Relaxed structures: Fm-3m CaO(100) on I4/mmm CaO2(001)

1 cell of CaO(100) on 1 of CaO2(001), with [01-1] along [100]; the film is strained by −3.4% and −3.4% in the plane and +2.0% along its normal. The learned potential PET-MAD placed the film on the substrate, for up to three pairs of terminations. DFT then relaxed up to 6 Å on each side of the interface, with the rest of the substrate held and the rest of the film rigid, and the same atoms of each slab alone.

The interface (14 Ca and 20 O atoms), relaxed in r2SCAN+rVV10:
34
Lattice="3.2731 0 0 0 3.2731 0 0 0 51.2" pbc="T T F"
O 3.271 3.264 6.865
Ca 1.634 1.629 7.687
O 0 3.267 8.374
O 1.622 1.641 10.227
Ca 3.264 0.001 10.989
O 1.637 1.637 11.724
O 0 0 13.538
Ca 1.637 1.637 14.29
O 0 0 15.041
O 1.637 1.637 16.855
Ca 0 0 17.606
O 1.637 1.637 18.358
O 0 0 20.172
Ca 1.651 1.594 20.915
O 0.029 3.196 21.666
O 1.6 1.738 23.499
Ca 3.264 3.266 24.303
O 1.653 1.577 24.971
O 3.258 0.009 27.259
Ca 1.621 1.647 27.281
Ca 3.256 0.01 29.696
O 1.62 1.647 29.698
O 3.256 0.01 32.127
Ca 1.62 1.647 32.127
Ca 3.256 0.01 34.571
O 1.62 1.647 34.571
O 3.256 0.01 37.014
Ca 1.62 1.647 37.014
Ca 3.256 0.01 39.458
O 1.62 1.647 39.458
O 3.257 0.011 41.875
Ca 1.623 1.648 41.891
Ca 3.258 0.008 44.315
O 1.62 1.644 44.269

The strained slab of Fm-3m CaO(100) alone (8 Ca and 8 O atoms), relaxed in r2SCAN+rVV10:
16
Lattice="3.2731 0 0 0 3.2731 0 0 0 30.24" pbc="T T F"
O 3.259 0.009 6.64
Ca 1.623 1.646 6.613
Ca 3.259 0.01 9.024
O 1.623 1.646 9.013
O 3.259 0.01 11.452
Ca 1.622 1.647 11.452
Ca 3.259 0.01 13.895
O 1.622 1.647 13.895
O 3.259 0.01 16.339
Ca 1.622 1.647 16.339
Ca 3.259 0.01 18.782
O 1.622 1.647 18.782
O 3.259 0.01 21.2
Ca 1.626 1.647 21.216
Ca 3.26 0.007 23.639
O 1.623 1.644 23.593
